Relaxed surfaces of USnCo (P-62m)

Miller indices refer to the conventional cell with roughly a = 7.2 Å, c = 4.0 Å. A slab's termination, or an adsorbate's site, needn't be the most stable one. Unless it was free, the lattice is the bulk crystal's, which may come from another functional.

A (0001) slab (6 Co, 6 Sn and 6 U atoms, net moment 13 μB), relaxed in RPBE with the first 9 atoms held:
18
Lattice="7.1534 0 0 -3.5767 6.195 0 0 0 21.4909" pbc="T T F"
U 2.939 0 6.547
U -1.469 2.545 6.547
U 2.107 3.65 6.547
Co 0 0 6.58
Sn 5.364 0 8.484
Sn 0.895 1.549 8.484
Co 3.577 2.065 8.484
Co 0 4.13 8.484
Sn -2.682 4.646 8.484
Co 0 0 10.498
U 2.945 0 10.538
U -1.472 2.55 10.538
U 2.104 3.645 10.538
Co 3.577 2.065 12.053
Co 0 4.13 12.053
Sn 5.343 0 12.684
Sn 0.905 1.567 12.684
Sn -2.672 4.628 12.684

A (0001) slab (6 Co, 6 Sn and 6 U atoms, net moment 12.7 μB), relaxed in RPBE with the first 9 atoms held:
18
Lattice="7.1534 0 0 -3.5767 6.195 0 0 0 21.4909" pbc="T T F"
Sn 5.351 0 6.317
Sn 0.901 1.56 6.317
Sn -2.676 4.635 6.317
Co 3.577 2.065 6.948
Co 0 4.13 6.948
Co 0 0 8.484
U 3.003 0 8.484
U -1.502 2.601 8.484
U 2.075 3.594 8.484
Sn 5.33 0 10.526
Sn 0.911 1.579 10.526
Sn -2.665 4.616 10.526
Co 3.577 2.065 10.884
Co 0 4.13 10.884
Co 0 0 12.42
U 2.911 0 12.53
U -1.455 2.521 12.53
U 2.121 3.674 12.53

A (0001) slab with H added as an adsorbate (6 Co, 1 H, 6 Sn and 6 U atoms, net moment 12.1 μB), relaxed in RPBE with the first 9 atoms held:
19
Lattice="7.1534 0 0 -3.5767 6.195 0 0 0 21.4909" pbc="T T F"
Sn 5.351 0 6.317
Sn 0.901 1.56 6.317
Sn -2.676 4.635 6.317
Co 3.577 2.065 6.948
Co 0 4.13 6.948
Co 0 0 8.484
U 3.003 0 8.484
U -1.502 2.601 8.484
U 2.075 3.594 8.484
Sn -2.667 4.62 10.483
Sn 5.326 0.011 10.553
Sn 0.904 1.588 10.553
Co 3.573 2.068 10.892
Co -0.001 4.135 10.892
U -1.475 2.555 12.532
Co -3.536 6.124 12.458
U 2.177 3.702 12.556
U -0.717 6.16 12.556
H -3.05 5.283 13.736

A (0001) slab with H added as an adsorbate (6 Co, 1 H, 6 Sn and 6 U atoms, net moment 11.9 μB), relaxed in RPBE with the first 9 atoms held:
19
Lattice="7.1534 0 0 -3.5767 6.195 0 0 0 21.4909" pbc="T T F"
Sn 5.351 0 6.317
Sn 0.901 1.56 6.317
Sn -2.676 4.635 6.317
Co 3.577 2.065 6.948
Co 0 4.13 6.948
Co 0 0 8.484
U 3.003 0 8.484
U -1.502 2.601 8.484
U 2.075 3.594 8.484
Sn 5.318 0 10.531
Sn 0.918 1.589 10.531
Sn -2.659 4.606 10.531
Co 3.577 2.065 10.909
Co 0 4.13 10.909
Co 0 0 12.465
U 2.851 0 12.554
U -1.426 2.469 12.554
U 2.151 3.726 12.554
H 0 0 14.023

A (0001) slab with H added as an adsorbate (6 Co, 1 H, 6 Sn and 6 U atoms, net moment 11.9 μB), relaxed in RPBE with the first 9 atoms held:
19
Lattice="7.1534 0 0 -3.5767 6.195 0 0 0 21.4909" pbc="T T F"
Sn 5.351 0 6.317
Sn 0.901 1.56 6.317
Sn -2.676 4.635 6.317
Co 3.577 2.065 6.948
Co 0 4.13 6.948
Co 0 0 8.484
U 3.003 0 8.484
U -1.502 2.601 8.484
U 2.075 3.594 8.484
Sn 5.322 0 10.507
Sn 0.924 1.572 10.54
Sn -2.652 4.623 10.54
Co 3.586 2.073 10.889
Co 0.01 4.122 10.889
Co 7.059 0 12.47
U 5.72 2.47 12.533
U 2.144 3.725 12.533
U 2.908 0 12.558
H 0.771 0 13.799

A (0001) slab with CO added as an adsorbate (1 C, 6 Co, 1 O, 6 Sn and 6 U atoms, net moment 12.1 μB), relaxed in RPBE with the first 9 atoms held:
20
Lattice="7.1534 0 0 -3.5767 6.195 0 0 0 21.4909" pbc="T T F"
Sn 5.351 0 6.317
Sn 0.901 1.56 6.317
Sn -2.676 4.635 6.317
Co 3.577 2.065 6.948
Co 0 4.13 6.948
Co 0 0 8.484
U 3.003 0 8.484
U -1.502 2.601 8.484
U 2.075 3.594 8.484
Sn 5.333 0 10.526
Sn 0.91 1.577 10.526
Sn -2.667 4.619 10.525
Co 3.576 2.065 10.877
Co 0 4.13 10.877
Co 0 -0.001 12.508
U 2.917 0 12.53
U -1.46 2.528 12.53
U 2.118 3.668 12.53
C 7.14 0.013 14.235
O 7.128 0.023 15.424

A (0001) slab with CO added as an adsorbate (1 C, 6 Co, 1 O, 6 Sn and 6 U atoms, net moment 10.8 μB), relaxed in RPBE with the first 9 atoms held:
20
Lattice="7.1534 0 0 -3.5767 6.195 0 0 0 21.4909" pbc="T T F"
Sn 5.351 0 6.317
Sn 0.901 1.56 6.317
Sn -2.676 4.635 6.317
Co 3.577 2.065 6.948
Co 0 4.13 6.948
Co 0 0 8.484
U 3.003 0 8.484
U -1.502 2.601 8.484
U 2.075 3.594 8.484
Sn 0.875 1.578 10.418
Sn 1.748 6.145 10.545
Sn -2.637 4.598 10.606
Co 3.536 2.027 10.664
Co 0.022 4.088 10.942
Co -0.016 0.176 12.439
U 2.865 0.229 12.52
U -1.339 2.451 12.611
U 2.115 3.549 12.555
C 1.042 1.409 13.455
O 0.526 2.592 13.999
